Relaxed point defects in MoSi2O6 (C2/c)

Each is one defect in a periodic cell, named by the atoms that it adds and removes. Nearby atoms may have rearranged, and its site needn't be the most stable one. Unless it was free, the lattice is the bulk crystal's, which may come from another functional.

One Mo vacancy (Mo11O72Si24, net moment 18 μB), relaxed in r2SCAN+U:
107
Lattice="1.8857 -9.0664 -5.0252 4.0642 9.0664 15.0456 -13.4925 9.0664 10.0804" pbc="T T T"
O 1.492 -4.411 -0.158
O -1.452 -4.45 0.212
O -4.058 -2.255 1.036
O -2.049 -0.859 1.905
O -4.442 0.029 2.238
O -0.172 0.368 3.172
Si 1.396 1.06 3.34
O -0.087 -2.249 3.535
Mo -1.362 -0.9 3.581
O -4.792 2.298 3.578
Si -4.33 0.758 3.669
O -2.724 -2.237 4.019
O -2.771 0.529 4.244
O -5.248 0.034 4.793
O 1.397 0.475 4.953
O -8.157 -0.085 5.184
O -0.941 -0.538 5.558
O -5.8 3.917 5.714
O 4.027 -2.228 5.954
Si 0.68 -0.462 6.047
O -0.959 2.337 6.016
Mo -2.361 0.952 6.269
Si -4.251 3.828 6.308
Si -0.469 3.837 6.262
Mo -7.237 5.435 6.284
O -3.737 2.302 6.449
Si -10.122 3.605 6.564
O 1.066 3.947 6.901
O -8.531 3.909 6.996
O -10.494 2.115 7.052
O 3.46 0.025 7.209
O -11.028 4.644 7.404
O -1.449 4.56 7.352
O 0.633 0.12 7.557
O -4.301 4.55 7.759
O -1.865 0.466 8.131
O -6.758 5.2 8.342
O 2.956 2.217 8.538
O -11.625 6.892 8.586
Si -0.316 0.679 8.738
Si 3.525 0.728 8.681
O -6.62 2.416 8.679
Mo 1.515 3.511 8.846
Si -1.425 5.274 8.79
Si -11.065 5.394 8.822
Si -5.18 5.324 8.884
O 0.061 2.209 9.032
Mo -8.069 3.674 8.969
O 5.117 0.492 9.097
O -9.28 2.413 9.084
O 0.113 5.159 9.341
O -9.497 5.199 9.442
O -2.391 4.618 9.908
O -5.161 4.62 10.332
O 1.936 4.032 10.708
O -12.548 8.25 10.716
O -7.611 4.032 10.848
O -7.708 6.89 11.164
O -0.633 7.1 11.17
Si -2.366 3.796 11.307
Mo 0.636 5.63 11.268
Si -11.036 8.314 11.308
Si -7.215 8.396 11.271
Si 3.476 3.574 11.358
Si -6.047 3.836 11.444
O 3.587 2.041 11.495
Mo -9.119 5.534 11.464
O -10.511 6.806 11.598
O -0.832 4.057 11.903
O -5.662 8.456 11.899
O -8.111 9.269 12.308
O -3.362 4.355 12.447
O 3.565 4.459 12.741
O -11.049 9.102 12.714
O -6.096 4.561 12.88
O 1.098 5.206 13.194
O -8.632 5.053 13.316
Si 2.671 5.278 13.781
Mo -5.241 7.959 13.824
Si -8.104 9.914 13.782
Si -3.433 4.962 13.944
O -3.982 6.462 13.851
O 3.217 6.79 13.926
Si -7.104 5.188 13.991
O -6.715 6.747 14.162
O -6.559 9.67 14.37
O -1.829 4.969 14.455
O 0.728 8.926 14.735
O -9.064 9.152 14.82
O -2.186 8.878 15.131
O -4.696 8.456 15.685
O -4.637 11.321 16.078
Si 0.544 8.332 16.202
Si -9.037 8.369 16.237
Si -3.15 8.247 16.288
Mo -6.071 10.023 16.276
O -2.762 6.731 16.583
O -7.49 11.382 16.572
O -7.488 8.501 16.836
O -3.168 9.075 17.675
O -5.656 9.65 18.263
Si -4.076 9.766 18.82
Mo -2.172 12.625 18.79
Mo -7.107 8.219 18.887
O -3.588 11.272 19.025
O -6.087 13.051 20.03
O -9.014 13.419 20.374
